Relaxed structures: InAs0.875Sb0.125/AlAs0.5Sb0.5 on GaSb(001)

Each layer is strained to the substrate's lattice, and an alloy is one quasirandom cell.

A superlattice of the two layers (Al24As35In24Sb13), relaxed in r2SCAN:
96
Lattice="8.6394 0 0 0 8.6394 0 0 0 35.6493" pbc="T T T"
In 0.088 4.315 0.612
In 8.62 0.012 0.745
In 4.218 4.23 0.671
In 4.344 0.066 0.806
As 2.148 0.01 2.287
As 6.496 0.015 2.332
As 2.14 4.307 2.278
Sb 6.487 4.313 2.266
In 2.15 2.157 3.835
In 2.161 6.481 3.821
In 6.488 2.096 3.931
In 6.477 6.553 3.915
As 0.023 2.151 5.401
As 4.297 2.151 5.409
As 0.022 6.489 5.406
As 4.297 6.491 5.41
In 0.013 0.014 6.932
In 0.003 4.306 6.919
In 4.319 4.32 6.942
In 4.307 0.001 6.957
As 2.145 0.02 8.467
As 6.495 0.018 8.47
As 2.146 4.3 8.468
As 6.496 4.3 8.469
In 2.079 6.49 9.945
In 2.157 2.149 10.03
In 6.57 6.478 9.973
In 6.484 2.16 10.053
As 0.018 2.147 11.585
As 4.303 2.137 11.584
As 0.023 6.498 11.584
Sb 4.307 6.49 11.589
In 0.082 4.32 13.093
In 0.02 0.007 13.161
In 4.307 0.083 13.247
In 4.224 4.223 13.181
As 6.502 0.018 14.715
As 2.142 0.016 14.767
As 2.132 4.306 14.77
Sb 6.496 4.311 14.766
In 2.147 2.158 16.324
In 2.158 6.484 16.306
In 6.489 2.049 16.37
In 6.482 6.599 16.35
As 0.001 2.128 17.888
As 4.317 2.131 17.89
As 0.002 6.511 17.886
As 4.319 6.513 17.883
Al 4.418 4.324 19.14
Al 8.548 4.304 19.121
Al 0.009 0.014 19.213
Al 4.309 -0.001 19.228
As 6.491 0.009 20.521
As 6.495 4.308 20.531
As 2.145 0.015 20.556
Sb 2.151 4.316 20.574
Al 6.56 6.49 21.831
Al 6.49 2.144 21.882
Al 2.153 2.043 22.001
Al 2.059 6.607 21.957
As 4.36 2.112 23.272
As 8.602 2.126 23.271
Sb 4.349 6.506 23.344
As 8.59 6.519 23.289
Al 8.624 4.312 24.559
Al 8.529 0.016 24.666
Al 4.327 4.172 24.678
Al 4.444 0.128 24.784
Sb 2.129 0.04 26.167
As 6.526 0.052 26.16
Sb 2.117 4.273 26.166
Sb 6.515 4.287 26.175
Al 6.489 6.612 27.542
Al 6.597 2.046 27.663
Al 2.158 6.479 27.664
Al 2.024 2.152 27.785
Sb 4.354 2.129 29.151
As 8.585 2.119 29.17
Sb 4.368 6.515 29.158
Sb 8.597 6.505 29.16
Al 8.512 4.197 30.555
Al 8.618 0.108 30.651
Al 4.466 4.314 30.662
Al 4.334 0.012 30.757
As 2.119 0.046 32
Sb 2.132 4.293 32.004
As 6.516 0.032 32.057
As 6.529 4.281 32.072
Al 6.606 6.49 33.343
Al 2.028 6.609 33.363
Al 2.157 2.048 33.477
Al 6.491 2.142 33.451
Sb 4.314 6.513 34.728
As 0.006 2.119 34.771
As 4.32 2.104 34.761
As 0 6.526 34.775
